Relaxed structures from a DFT study of these cases:
- a 2-atom Ti cluster on Ir(111)
- a single Ti adatom on Ir(111)
- a 3-atom Ti cluster on Ir(111)
- a 4-atom Ti cluster on Ir(111)
- a 5-atom Ti cluster on Ir(111)
- a 6-atom Ti cluster on Ir(111)

They can include metastable forms and reference structures, such as a clean host or a free molecule. Learned potentials proposed many of the starting structures, and made any amorphous part.

A slab (Ir64Ti4, net moment 4.5 μB), relaxed in r2SCAN+rVV10 with the first 32 atoms held:
68
Lattice="10.8442 0 0 5.4221 9.3913 0 0 0 25.1" pbc="T T F"
Ir 1.356 0.783 2
Ir 4.067 0.783 2
Ir 6.778 0.783 2
Ir 9.489 0.783 2
Ir 2.711 3.13 2
Ir 5.422 3.13 2
Ir 8.133 3.13 2
Ir 10.844 3.13 2
Ir 4.067 5.478 2
Ir 6.778 5.478 2
Ir 9.489 5.478 2
Ir 12.2 5.478 2
Ir 5.422 7.826 2
Ir 8.133 7.826 2
Ir 10.844 7.826 2
Ir 13.555 7.826 2
Ir 2.711 1.565 4.214
Ir 5.422 1.565 4.214
Ir 8.133 1.565 4.214
Ir 10.844 1.565 4.214
Ir 4.067 3.913 4.214
Ir 6.778 3.913 4.214
Ir 9.489 3.913 4.214
Ir 12.2 3.913 4.214
Ir 5.422 6.261 4.214
Ir 8.133 6.261 4.214
Ir 10.844 6.261 4.214
Ir 13.555 6.261 4.214
Ir 6.778 8.609 4.214
Ir 9.489 8.609 4.214
Ir 12.2 8.609 4.214
Ir 14.911 8.609 4.214
Ir 0.004 0.006 6.384
Ir 8.128 0.007 6.385
Ir 4.066 2.354 6.403
Ir 6.794 2.357 6.404
Ir 9.489 2.36 6.394
Ir 12.182 2.357 6.402
Ir 2.707 4.687 6.385
Ir 5.426 4.688 6.385
Ir 8.144 4.689 6.394
Ir 10.832 4.689 6.395
Ir 6.785 7.044 6.384
Ir 9.488 7.024 6.402
Ir 12.19 7.044 6.385
Ir 14.909 7.042 6.383
Ir 8.126 9.387 6.405
Ir 10.85 9.388 6.403
Ir 9.489 0.706 8.611
Ir 1.367 0.769 8.574
Ir 4.068 0.783 8.565
Ir 6.767 0.769 8.575
Ir 2.729 3.128 8.574
Ir 5.405 3.128 8.575
Ir 4.067 5.479 8.557
Ir 6.712 5.517 8.611
Ir 12.264 5.516 8.609
Ir 5.42 7.825 8.557
Ir 8.127 7.843 8.574
Ir 10.851 7.843 8.574
Ir 13.556 7.826 8.557
Ir 8.08 3.1 8.724
Ir 10.898 3.099 8.725
Ir 9.488 5.541 8.725
Ti 9.488 2.181 10.541
Ti 7.989 4.778 10.541
Ti 10.987 4.778 10.541
Ti 9.489 3.913 12.694

A slab (Ir64Ti4, net moment 0.4 μB), relaxed in RPBE with the first 32 atoms held:
68
Lattice="10.9924 0 0 5.4962 9.5197 0 0 0 25.4431" pbc="T T F"
Ir 1.375 0.794 2.027
Ir 4.122 0.794 2.027
Ir 6.871 0.794 2.027
Ir 9.619 0.794 2.027
Ir 2.748 3.173 2.027
Ir 5.496 3.173 2.027
Ir 8.244 3.173 2.027
Ir 10.992 3.173 2.027
Ir 4.122 5.553 2.027
Ir 6.871 5.553 2.027
Ir 9.619 5.553 2.027
Ir 12.367 5.553 2.027
Ir 5.496 7.933 2.027
Ir 8.244 7.933 2.027
Ir 10.992 7.933 2.027
Ir 13.74 7.933 2.027
Ir 2.748 1.586 4.272
Ir 5.496 1.586 4.272
Ir 8.244 1.586 4.272
Ir 10.992 1.586 4.272
Ir 4.122 3.966 4.272
Ir 6.871 3.966 4.272
Ir 9.619 3.966 4.272
Ir 12.367 3.966 4.272
Ir 5.496 6.347 4.272
Ir 8.244 6.347 4.272
Ir 10.992 6.347 4.272
Ir 13.74 6.347 4.272
Ir 6.871 8.727 4.272
Ir 9.619 8.727 4.272
Ir 12.367 8.727 4.272
Ir 15.115 8.727 4.272
Ir 5.496 0.003 6.472
Ir 1.373 2.374 6.481
Ir 4.114 2.386 6.468
Ir 6.878 2.386 6.468
Ir 9.62 2.374 6.481
Ir 2.766 4.766 6.495
Ir 5.496 4.774 6.479
Ir 8.226 4.766 6.495
Ir 10.992 4.76 6.479
Ir 4.136 7.138 6.477
Ir 6.857 7.138 6.477
Ir 9.614 7.136 6.466
Ir 12.371 7.136 6.466
Ir 5.496 9.509 6.478
Ir 8.234 9.513 6.462
Ir 13.751 9.513 6.463
Ir 4.128 0.79 8.675
Ir 6.865 0.79 8.675
Ir 5.496 3.082 8.744
Ir 2.749 3.176 8.695
Ir 8.243 3.176 8.695
Ir 10.993 3.187 8.716
Ir 9.645 5.55 8.686
Ir 12.34 5.55 8.686
Ir 10.993 7.93 8.674
Ir 8.324 7.959 8.747
Ir 13.661 7.958 8.746
Ir 1.457 0.848 8.8
Ir 9.536 0.848 8.801
Ir 5.497 7.99 8.829
Ir 4.065 5.533 8.882
Ir 6.928 5.533 8.883
Ti 10.993 0.633 10.611
Ti 5.497 4.517 10.595
Ti 7.059 7.309 10.635
Ti 14.927 7.309 10.635

A slab (Ir64Ti4), relaxed in PBEsol with the first 32 atoms held:
68
Lattice="10.834 0 0 5.417 9.3825 0 0 0 25.0764" pbc="T T F"
Ir 1.355 0.782 1.998
Ir 4.063 0.782 1.998
Ir 6.772 0.782 1.998
Ir 9.48 0.782 1.998
Ir 2.708 3.127 1.998
Ir 5.417 3.127 1.998
Ir 8.125 3.127 1.998
Ir 10.834 3.127 1.998
Ir 4.063 5.473 1.998
Ir 6.772 5.473 1.998
Ir 9.48 5.473 1.998
Ir 12.188 5.473 1.998
Ir 5.417 7.819 1.998
Ir 8.125 7.819 1.998
Ir 10.834 7.819 1.998
Ir 13.542 7.819 1.998
Ir 2.708 1.564 4.21
Ir 5.417 1.564 4.21
Ir 8.125 1.564 4.21
Ir 10.834 1.564 4.21
Ir 4.063 3.909 4.21
Ir 6.772 3.909 4.21
Ir 9.48 3.909 4.21
Ir 12.189 3.909 4.21
Ir 5.417 6.255 4.21
Ir 8.125 6.255 4.21
Ir 10.834 6.255 4.21
Ir 13.542 6.255 4.21
Ir 6.772 8.601 4.21
Ir 9.48 8.601 4.21
Ir 12.188 8.601 4.21
Ir 14.897 8.601 4.21
Ir 5.417 0.002 6.384
Ir 1.353 2.342 6.388
Ir 9.481 2.342 6.389
Ir 4.055 2.35 6.379
Ir 6.779 2.35 6.379
Ir 2.723 4.696 6.403
Ir 5.417 4.704 6.39
Ir 8.111 4.696 6.403
Ir 10.834 4.693 6.388
Ir 4.074 7.035 6.389
Ir 6.76 7.035 6.389
Ir 9.476 7.034 6.378
Ir 12.192 7.034 6.378
Ir 5.417 9.375 6.388
Ir 8.115 9.377 6.375
Ir 13.553 9.376 6.375
Ir 4.066 0.774 8.554
Ir 6.768 0.774 8.554
Ir 5.417 3.033 8.608
Ir 2.708 3.127 8.573
Ir 8.127 3.127 8.573
Ir 10.834 3.145 8.581
Ir 9.503 5.471 8.565
Ir 12.165 5.471 8.565
Ir 8.194 7.84 8.62
Ir 10.834 7.816 8.554
Ir 13.475 7.84 8.62
Ir 1.425 0.834 8.659
Ir 9.409 0.834 8.659
Ir 4.012 5.446 8.734
Ir 6.822 5.446 8.733
Ir 5.417 7.863 8.688
Ti 5.417 4.439 10.44
Ti 10.835 0.507 10.459
Ti 6.954 7.165 10.489
Ti 14.714 7.165 10.489

A slab (Ir64Ti4, net moment 4.3 μB), relaxed in RPBE with the first 32 atoms held:
68
Lattice="10.9924 0 0 5.4962 9.5197 0 0 0 25.4431" pbc="T T F"
Ir 1.375 0.794 2.027
Ir 4.122 0.794 2.027
Ir 6.871 0.794 2.027
Ir 9.619 0.794 2.027
Ir 2.748 3.173 2.027
Ir 5.496 3.173 2.027
Ir 8.244 3.173 2.027
Ir 10.992 3.173 2.027
Ir 4.122 5.553 2.027
Ir 6.871 5.553 2.027
Ir 9.619 5.553 2.027
Ir 12.367 5.553 2.027
Ir 5.496 7.933 2.027
Ir 8.244 7.933 2.027
Ir 10.992 7.933 2.027
Ir 13.74 7.933 2.027
Ir 2.748 1.586 4.272
Ir 5.496 1.586 4.272
Ir 8.244 1.586 4.272
Ir 10.992 1.586 4.272
Ir 4.122 3.966 4.272
Ir 6.871 3.966 4.272
Ir 9.619 3.966 4.272
Ir 12.367 3.966 4.272
Ir 5.496 6.347 4.272
Ir 8.244 6.347 4.272
Ir 10.992 6.347 4.272
Ir 13.74 6.347 4.272
Ir 6.871 8.727 4.272
Ir 9.619 8.727 4.272
Ir 12.367 8.727 4.272
Ir 15.115 8.727 4.272
Ir 0.004 0.008 6.469
Ir 8.24 0.008 6.469
Ir 4.122 2.387 6.486
Ir 6.888 2.39 6.488
Ir 9.618 2.393 6.479
Ir 12.349 2.39 6.489
Ir 2.744 4.753 6.468
Ir 5.501 4.753 6.469
Ir 8.256 4.753 6.479
Ir 10.982 4.753 6.479
Ir 4.123 7.14 6.467
Ir 6.88 7.139 6.469
Ir 9.619 7.12 6.489
Ir 12.358 7.139 6.468
Ir 8.239 9.517 6.485
Ir 10.999 9.516 6.486
Ir 9.618 0.715 8.73
Ir 1.386 0.779 8.687
Ir 4.122 0.793 8.676
Ir 6.858 0.779 8.687
Ir 2.767 3.17 8.687
Ir 5.478 3.17 8.687
Ir 4.122 5.555 8.67
Ir 6.802 5.592 8.73
Ir 12.436 5.593 8.73
Ir 5.495 7.932 8.67
Ir 13.742 7.932 8.67
Ir 8.238 7.951 8.687
Ir 10.999 7.951 8.687
Ir 8.187 3.14 8.85
Ir 11.05 3.141 8.849
Ir 9.619 5.619 8.849
Ti 9.619 2.218 10.682
Ti 8.105 4.841 10.682
Ti 11.133 4.841 10.682
Ti 9.619 3.967 12.867

A slab (Ir64Ti4, net moment 3.6 μB), relaxed in PBEsol with the first 32 atoms held:
68
Lattice="10.834 0 0 5.417 9.3825 0 0 0 25.0764" pbc="T T F"
Ir 1.355 0.782 1.998
Ir 4.063 0.782 1.998
Ir 6.772 0.782 1.998
Ir 9.48 0.782 1.998
Ir 2.708 3.127 1.998
Ir 5.417 3.127 1.998
Ir 8.125 3.127 1.998
Ir 10.834 3.127 1.998
Ir 4.063 5.473 1.998
Ir 6.772 5.473 1.998
Ir 9.48 5.473 1.998
Ir 12.188 5.473 1.998
Ir 5.417 7.819 1.998
Ir 8.125 7.819 1.998
Ir 10.834 7.819 1.998
Ir 13.542 7.819 1.998
Ir 2.708 1.564 4.21
Ir 5.417 1.564 4.21
Ir 8.125 1.564 4.21
Ir 10.834 1.564 4.21
Ir 4.063 3.909 4.21
Ir 6.772 3.909 4.21
Ir 9.48 3.909 4.21
Ir 12.189 3.909 4.21
Ir 5.417 6.255 4.21
Ir 8.125 6.255 4.21
Ir 10.834 6.255 4.21
Ir 13.542 6.255 4.21
Ir 6.772 8.601 4.21
Ir 9.48 8.601 4.21
Ir 12.188 8.601 4.21
Ir 14.897 8.601 4.21
Ir 0.004 0.007 6.381
Ir 8.121 0.007 6.381
Ir 4.063 2.351 6.396
Ir 6.784 2.353 6.397
Ir 9.48 2.358 6.39
Ir 12.175 2.353 6.398
Ir 2.705 4.684 6.381
Ir 5.421 4.684 6.381
Ir 8.137 4.685 6.39
Ir 10.823 4.685 6.39
Ir 4.063 7.037 6.38
Ir 6.779 7.037 6.381
Ir 9.48 7.022 6.398
Ir 12.181 7.037 6.381
Ir 8.121 9.38 6.396
Ir 10.839 9.38 6.396
Ir 4.063 5.475 8.549
Ir 5.415 7.818 8.549
Ir 13.544 7.818 8.549
Ir 9.48 0.71 8.592
Ir 1.365 0.769 8.566
Ir 4.063 0.782 8.556
Ir 6.761 0.768 8.566
Ir 2.725 3.125 8.566
Ir 5.4 3.125 8.566
Ir 6.709 5.509 8.592
Ir 12.251 5.509 8.592
Ir 8.119 7.834 8.566
Ir 10.84 7.834 8.566
Ir 8.074 3.097 8.707
Ir 10.886 3.098 8.707
Ir 9.48 5.533 8.707
Ti 9.48 2.206 10.538
Ti 8.005 4.76 10.538
Ti 10.954 4.761 10.538
Ti 9.48 3.909 12.602

A slab (Ir64Ti5, net moment 2.4 μB), relaxed in r2SCAN+rVV10 with the first 32 atoms held:
69
Lattice="10.8442 0 0 5.4221 9.3913 0 0 0 25.1" pbc="T T F"
Ir 1.356 0.783 2
Ir 4.067 0.783 2
Ir 6.778 0.783 2
Ir 9.489 0.783 2
Ir 2.711 3.13 2
Ir 5.422 3.13 2
Ir 8.133 3.13 2
Ir 10.844 3.13 2
Ir 4.067 5.478 2
Ir 6.778 5.478 2
Ir 9.489 5.478 2
Ir 12.2 5.478 2
Ir 5.422 7.826 2
Ir 8.133 7.826 2
Ir 10.844 7.826 2
Ir 13.555 7.826 2
Ir 2.711 1.565 4.214
Ir 5.422 1.565 4.214
Ir 8.133 1.565 4.214
Ir 10.844 1.565 4.214
Ir 4.067 3.913 4.214
Ir 6.778 3.913 4.214
Ir 9.489 3.913 4.214
Ir 12.2 3.913 4.214
Ir 5.422 6.261 4.214
Ir 8.133 6.261 4.214
Ir 10.844 6.261 4.214
Ir 13.555 6.261 4.214
Ir 6.778 8.609 4.214
Ir 9.489 8.609 4.214
Ir 12.2 8.609 4.214
Ir 14.911 8.609 4.214
Ir 2.704 0.008 6.393
Ir 5.413 0.005 6.384
Ir 8.144 0.011 6.373
Ir 6.789 2.347 6.375
Ir 9.484 2.327 6.372
Ir 1.357 2.35 6.403
Ir 4.07 2.353 6.403
Ir 2.716 4.703 6.411
Ir 5.418 4.699 6.385
Ir 8.126 4.702 6.389
Ir 10.85 4.695 6.397
Ir 6.767 7.03 6.405
Ir 9.485 7.027 6.402
Ir 12.197 7.048 6.361
Ir 4.076 7.054 6.375
Ir 5.42 9.381 6.418
Ir 6.77 0.729 8.638
Ir 1.37 0.778 8.584
Ir 4.049 0.761 8.571
Ir 9.491 0.791 8.589
Ir 8.224 3.155 8.621
Ir 9.49 5.478 8.597
Ir 10.845 7.831 8.561
Ir 8.193 7.851 8.643
Ir 13.481 7.854 8.592
Ir 5.401 3.097 8.657
Ir 10.845 3.093 8.655
Ir 6.794 5.403 8.716
Ir 4.044 5.472 8.654
Ir 12.171 5.523 8.7
Ir 2.743 3.089 8.843
Ir 5.412 7.875 8.771
Ti 6.995 2.304 10.402
Ti 6.957 6.948 10.444
Ti 12.076 3.999 10.49
Ti 14.594 7.088 10.463
Ti 4.472 4.128 10.608

A slab (Ir64Ti5, net moment 2.6 μB), relaxed in r2SCAN+rVV10 with the first 32 atoms held:
69
Lattice="10.8442 0 0 5.4221 9.3913 0 0 0 25.1" pbc="T T F"
Ir 1.356 0.783 2
Ir 4.067 0.783 2
Ir 6.778 0.783 2
Ir 9.489 0.783 2
Ir 2.711 3.13 2
Ir 5.422 3.13 2
Ir 8.133 3.13 2
Ir 10.844 3.13 2
Ir 4.067 5.478 2
Ir 6.778 5.478 2
Ir 9.489 5.478 2
Ir 12.2 5.478 2
Ir 5.422 7.826 2
Ir 8.133 7.826 2
Ir 10.844 7.826 2
Ir 13.555 7.826 2
Ir 2.711 1.565 4.214
Ir 5.422 1.565 4.214
Ir 8.133 1.565 4.214
Ir 10.844 1.565 4.214
Ir 4.067 3.913 4.214
Ir 6.778 3.913 4.214
Ir 9.489 3.913 4.214
Ir 12.2 3.913 4.214
Ir 5.422 6.261 4.214
Ir 8.133 6.261 4.214
Ir 10.844 6.261 4.214
Ir 13.555 6.261 4.214
Ir 6.778 8.609 4.214
Ir 9.489 8.609 4.214
Ir 12.2 8.609 4.214
Ir 14.911 8.609 4.214
Ir 2.696 0.003 6.39
Ir 1.354 2.345 6.397
Ir 4.066 2.345 6.381
Ir 6.779 2.341 6.384
Ir 9.485 2.354 6.371
Ir 2.714 4.693 6.4
Ir 5.404 4.703 6.394
Ir 8.153 4.703 6.382
Ir 10.846 4.697 6.404
Ir 4.072 7.042 6.406
Ir 6.79 7.046 6.383
Ir 9.475 7.043 6.416
Ir 12.184 7.054 6.358
Ir 5.423 9.383 6.388
Ir 10.852 9.384 6.382
Ir 13.564 9.386 6.4
Ir 1.309 0.815 8.638
Ir 4.156 0.829 8.617
Ir 6.761 0.786 8.58
Ir 5.43 3.136 8.561
Ir 8.102 3.139 8.646
Ir 6.774 5.411 8.622
Ir 4.06 5.456 8.607
Ir 9.471 5.501 8.601
Ir 10.878 7.818 8.561
Ir 9.488 0.764 8.689
Ir 10.863 3.166 8.706
Ir 12.192 5.529 8.651
Ir 5.402 7.804 8.711
Ir 13.518 7.819 8.67
Ir 2.755 3.102 8.776
Ir 8.183 7.835 8.763
Ti 2.715 0.457 10.411
Ti 9.424 2.401 10.492
Ti 12.316 4.05 10.496
Ti 6.817 6.824 10.464
Ti 14.855 8.562 10.543

A slab (Ir64Ti5, net moment 3.9 μB), relaxed in r2SCAN+rVV10 with the first 32 atoms held:
69
Lattice="10.8442 0 0 5.4221 9.3913 0 0 0 25.1" pbc="T T F"
Ir 1.356 0.783 2
Ir 4.067 0.783 2
Ir 6.778 0.783 2
Ir 9.489 0.783 2
Ir 2.711 3.13 2
Ir 5.422 3.13 2
Ir 8.133 3.13 2
Ir 10.844 3.13 2
Ir 4.067 5.478 2
Ir 6.778 5.478 2
Ir 9.489 5.478 2
Ir 12.2 5.478 2
Ir 5.422 7.826 2
Ir 8.133 7.826 2
Ir 10.844 7.826 2
Ir 13.555 7.826 2
Ir 2.711 1.565 4.214
Ir 5.422 1.565 4.214
Ir 8.133 1.565 4.214
Ir 10.844 1.565 4.214
Ir 4.067 3.913 4.214
Ir 6.778 3.913 4.214
Ir 9.489 3.913 4.214
Ir 12.2 3.913 4.214
Ir 5.422 6.261 4.214
Ir 8.133 6.261 4.214
Ir 10.844 6.261 4.214
Ir 13.555 6.261 4.214
Ir 6.778 8.609 4.214
Ir 9.489 8.609 4.214
Ir 12.2 8.609 4.214
Ir 14.911 8.609 4.214
Ir 2.711 0.002 6.392
Ir 6.776 2.345 6.399
Ir 9.489 2.345 6.399
Ir 4.072 2.354 6.384
Ir 12.194 2.354 6.384
Ir 5.408 4.699 6.405
Ir 8.133 4.694 6.405
Ir 10.858 4.699 6.405
Ir 13.555 4.708 6.391
Ir 6.771 7.039 6.38
Ir 9.495 7.04 6.381
Ir 12.213 7.043 6.397
Ir 14.897 7.043 6.397
Ir 10.859 9.39 6.38
Ir 13.555 9.383 6.4
Ir 16.251 9.39 6.379
Ir 1.36 0.782 8.56
Ir 4.062 0.783 8.56
Ir 2.711 3.054 8.629
Ir 5.421 3.125 8.576
Ir 8.133 3.148 8.585
Ir 10.845 3.125 8.576
Ir 6.795 5.479 8.574
Ir 9.471 5.479 8.574
Ir 8.133 7.822 8.56
Ir 5.501 7.853 8.6
Ir 10.765 7.853 8.599
Ir 6.713 0.834 8.683
Ir 9.552 0.834 8.679
Ir 4.111 5.439 8.72
Ir 12.155 5.44 8.719
Ir 13.556 7.864 8.717
Ti 8.134 0.351 10.499
Ti 2.711 4.561 10.541
Ti 4.283 7.081 10.536
Ti 11.983 7.082 10.535
Ti 13.555 6.823 12.656

A slab (Ir64Ti5, net moment 1.6 μB), relaxed in RPBE with the first 32 atoms held:
69
Lattice="10.9924 0 0 5.4962 9.5197 0 0 0 25.4431" pbc="T T F"
Ir 1.375 0.794 2.027
Ir 4.122 0.794 2.027
Ir 6.871 0.794 2.027
Ir 9.619 0.794 2.027
Ir 2.748 3.173 2.027
Ir 5.496 3.173 2.027
Ir 8.244 3.173 2.027
Ir 10.992 3.173 2.027
Ir 4.122 5.553 2.027
Ir 6.871 5.553 2.027
Ir 9.619 5.553 2.027
Ir 12.367 5.553 2.027
Ir 5.496 7.933 2.027
Ir 8.244 7.933 2.027
Ir 10.992 7.933 2.027
Ir 13.74 7.933 2.027
Ir 2.748 1.586 4.272
Ir 5.496 1.586 4.272
Ir 8.244 1.586 4.272
Ir 10.992 1.586 4.272
Ir 4.122 3.966 4.272
Ir 6.871 3.966 4.272
Ir 9.619 3.966 4.272
Ir 12.367 3.966 4.272
Ir 5.496 6.347 4.272
Ir 8.244 6.347 4.272
Ir 10.992 6.347 4.272
Ir 13.74 6.347 4.272
Ir 6.871 8.727 4.272
Ir 9.619 8.727 4.272
Ir 12.367 8.727 4.272
Ir 15.115 8.727 4.272
Ir 12.365 7.146 6.447
Ir 2.743 0.007 6.478
Ir 5.489 0.006 6.468
Ir 8.259 0.012 6.46
Ir 1.377 2.384 6.485
Ir 4.128 2.386 6.491
Ir 6.883 2.381 6.46
Ir 9.614 2.361 6.456
Ir 2.754 4.768 6.491
Ir 5.492 4.762 6.471
Ir 8.239 4.768 6.474
Ir 11.001 4.759 6.48
Ir 4.132 7.15 6.459
Ir 6.859 7.125 6.487
Ir 9.616 7.124 6.485
Ir 5.498 9.509 6.502
Ir 1.392 0.789 8.699
Ir 4.102 0.766 8.685
Ir 9.626 0.801 8.704
Ir 8.343 3.199 8.743
Ir 9.62 5.554 8.709
Ir 10.992 7.938 8.675
Ir 13.662 7.96 8.714
Ir 6.864 0.736 8.76
Ir 5.476 3.134 8.791
Ir 10.994 3.134 8.783
Ir 4.096 5.549 8.77
Ir 6.89 5.477 8.843
Ir 12.335 5.599 8.827
Ir 8.307 7.958 8.77
Ir 5.489 7.984 8.888
Ir 2.783 3.129 8.976
Ti 7.117 2.318 10.532
Ti 12.241 4.056 10.629
Ti 7.038 7.041 10.586
Ti 14.806 7.2 10.601
Ti 4.543 4.215 10.724

A slab (Ir64Ti5, net moment 0.5 μB), relaxed in PBEsol with the first 32 atoms held:
69
Lattice="10.834 0 0 5.417 9.3825 0 0 0 25.0764" pbc="T T F"
Ir 1.355 0.782 1.998
Ir 4.063 0.782 1.998
Ir 6.772 0.782 1.998
Ir 9.48 0.782 1.998
Ir 2.708 3.127 1.998
Ir 5.417 3.127 1.998
Ir 8.125 3.127 1.998
Ir 10.834 3.127 1.998
Ir 4.063 5.473 1.998
Ir 6.772 5.473 1.998
Ir 9.48 5.473 1.998
Ir 12.188 5.473 1.998
Ir 5.417 7.819 1.998
Ir 8.125 7.819 1.998
Ir 10.834 7.819 1.998
Ir 13.542 7.819 1.998
Ir 2.708 1.564 4.21
Ir 5.417 1.564 4.21
Ir 8.125 1.564 4.21
Ir 10.834 1.564 4.21
Ir 4.063 3.909 4.21
Ir 6.772 3.909 4.21
Ir 9.48 3.909 4.21
Ir 12.189 3.909 4.21
Ir 5.417 6.255 4.21
Ir 8.125 6.255 4.21
Ir 10.834 6.255 4.21
Ir 13.542 6.255 4.21
Ir 6.772 8.601 4.21
Ir 9.48 8.601 4.21
Ir 12.188 8.601 4.21
Ir 14.897 8.601 4.21
Ir 2.704 0.005 6.389
Ir 5.41 0.004 6.377
Ir 8.139 0.013 6.37
Ir 4.078 2.349 6.391
Ir 6.782 2.35 6.38
Ir 9.477 2.331 6.369
Ir 1.359 2.351 6.401
Ir 2.712 4.693 6.398
Ir 5.41 4.694 6.387
Ir 8.113 4.699 6.39
Ir 10.839 4.688 6.396
Ir 4.073 7.045 6.372
Ir 6.761 7.023 6.399
Ir 9.476 7.022 6.394
Ir 12.188 7.045 6.353
Ir 5.419 9.375 6.409
Ir 6.764 0.715 8.624
Ir 1.371 0.784 8.579
Ir 4.046 0.762 8.56
Ir 9.489 0.793 8.589
Ir 8.23 3.152 8.615
Ir 4.013 5.486 8.628
Ir 9.469 5.478 8.586
Ir 8.181 7.844 8.631
Ir 10.834 7.818 8.554
Ir 13.471 7.843 8.587
Ir 5.404 3.073 8.661
Ir 10.843 3.108 8.662
Ir 12.139 5.526 8.667
Ir 5.42 7.877 8.741
Ir 2.76 3.08 8.754
Ir 6.782 5.412 8.752
Ti 7.074 2.215 10.375
Ti 12.266 4.004 10.452
Ti 4.867 4.456 10.522
Ti 6.944 6.99 10.465
Ti 14.649 7.212 10.465

A slab (Ir64Ti5, net moment 2.8 μB), relaxed in RPBE with the first 32 atoms held:
69
Lattice="10.9924 0 0 5.4962 9.5197 0 0 0 25.4431" pbc="T T F"
Ir 1.375 0.794 2.027
Ir 4.122 0.794 2.027
Ir 6.871 0.794 2.027
Ir 9.619 0.794 2.027
Ir 2.748 3.173 2.027
Ir 5.496 3.173 2.027
Ir 8.244 3.173 2.027
Ir 10.992 3.173 2.027
Ir 4.122 5.553 2.027
Ir 6.871 5.553 2.027
Ir 9.619 5.553 2.027
Ir 12.367 5.553 2.027
Ir 5.496 7.933 2.027
Ir 8.244 7.933 2.027
Ir 10.992 7.933 2.027
Ir 13.74 7.933 2.027
Ir 2.748 1.586 4.272
Ir 5.496 1.586 4.272
Ir 8.244 1.586 4.272
Ir 10.992 1.586 4.272
Ir 4.122 3.966 4.272
Ir 6.871 3.966 4.272
Ir 9.619 3.966 4.272
Ir 12.367 3.966 4.272
Ir 5.496 6.347 4.272
Ir 8.244 6.347 4.272
Ir 10.992 6.347 4.272
Ir 13.74 6.347 4.272
Ir 6.871 8.727 4.272
Ir 9.619 8.727 4.272
Ir 12.367 8.727 4.272
Ir 15.115 8.727 4.272
Ir 2.748 0.003 6.476
Ir 4.129 2.386 6.469
Ir 6.87 2.376 6.483
Ir 9.619 2.376 6.483
Ir 12.36 2.386 6.469
Ir 5.481 4.764 6.49
Ir 8.244 4.757 6.487
Ir 11.008 4.764 6.49
Ir 13.741 4.772 6.478
Ir 6.863 7.136 6.465
Ir 9.626 7.136 6.465
Ir 12.38 7.14 6.479
Ir 15.101 7.14 6.479
Ir 11.007 9.517 6.468
Ir 13.741 9.513 6.48
Ir 16.474 9.517 6.468
Ir 1.379 0.793 8.674
Ir 4.117 0.793 8.674
Ir 2.748 3.094 8.745
Ir 5.495 3.168 8.69
Ir 8.245 3.192 8.697
Ir 10.993 3.168 8.69
Ir 6.889 5.554 8.685
Ir 9.6 5.554 8.685
Ir 8.244 7.928 8.672
Ir 5.573 7.956 8.717
Ir 10.916 7.956 8.717
Ir 6.805 0.846 8.806
Ir 9.684 0.846 8.806
Ir 4.167 5.518 8.846
Ir 12.322 5.519 8.846
Ir 13.741 7.974 8.81
Ti 8.245 0.325 10.642
Ti 2.748 4.651 10.686
Ti 4.289 7.204 10.699
Ti 12.201 7.204 10.7
Ti 13.74 6.883 12.787

A slab (Ir64Ti5, net moment 2.2 μB), relaxed in PBEsol with the first 32 atoms held:
69
Lattice="10.834 0 0 5.417 9.3825 0 0 0 25.0764" pbc="T T F"
Ir 1.355 0.782 1.998
Ir 4.063 0.782 1.998
Ir 6.772 0.782 1.998
Ir 9.48 0.782 1.998
Ir 2.708 3.127 1.998
Ir 5.417 3.127 1.998
Ir 8.125 3.127 1.998
Ir 10.834 3.127 1.998
Ir 4.063 5.473 1.998
Ir 6.772 5.473 1.998
Ir 9.48 5.473 1.998
Ir 12.188 5.473 1.998
Ir 5.417 7.819 1.998
Ir 8.125 7.819 1.998
Ir 10.834 7.819 1.998
Ir 13.542 7.819 1.998
Ir 2.708 1.564 4.21
Ir 5.417 1.564 4.21
Ir 8.125 1.564 4.21
Ir 10.834 1.564 4.21
Ir 4.063 3.909 4.21
Ir 6.772 3.909 4.21
Ir 9.48 3.909 4.21
Ir 12.189 3.909 4.21
Ir 5.417 6.255 4.21
Ir 8.125 6.255 4.21
Ir 10.834 6.255 4.21
Ir 13.542 6.255 4.21
Ir 6.772 8.601 4.21
Ir 9.48 8.601 4.21
Ir 12.188 8.601 4.21
Ir 14.897 8.601 4.21
Ir 2.709 0.003 6.388
Ir 6.771 2.344 6.394
Ir 9.48 2.344 6.394
Ir 4.069 2.351 6.381
Ir 12.182 2.351 6.381
Ir 5.405 4.694 6.4
Ir 8.126 4.688 6.397
Ir 10.846 4.694 6.4
Ir 13.543 4.702 6.389
Ir 6.766 7.034 6.379
Ir 9.486 7.034 6.379
Ir 12.2 7.036 6.388
Ir 14.885 7.036 6.388
Ir 10.847 9.379 6.381
Ir 13.543 9.379 6.389
Ir 16.238 9.379 6.381
Ir 1.36 0.781 8.553
Ir 4.057 0.781 8.553
Ir 2.709 3.053 8.613
Ir 5.416 3.123 8.569
Ir 8.126 3.143 8.575
Ir 10.835 3.123 8.569
Ir 6.789 5.474 8.563
Ir 9.463 5.474 8.563
Ir 5.484 7.837 8.587
Ir 8.126 7.815 8.552
Ir 10.768 7.837 8.587
Ir 6.708 0.829 8.666
Ir 9.543 0.829 8.666
Ir 4.104 5.443 8.707
Ir 12.147 5.443 8.707
Ir 13.543 7.853 8.66
Ti 8.126 0.282 10.485
Ti 2.709 4.588 10.527
Ti 4.223 7.098 10.558
Ti 12.028 7.098 10.558
Ti 13.543 6.824 12.505
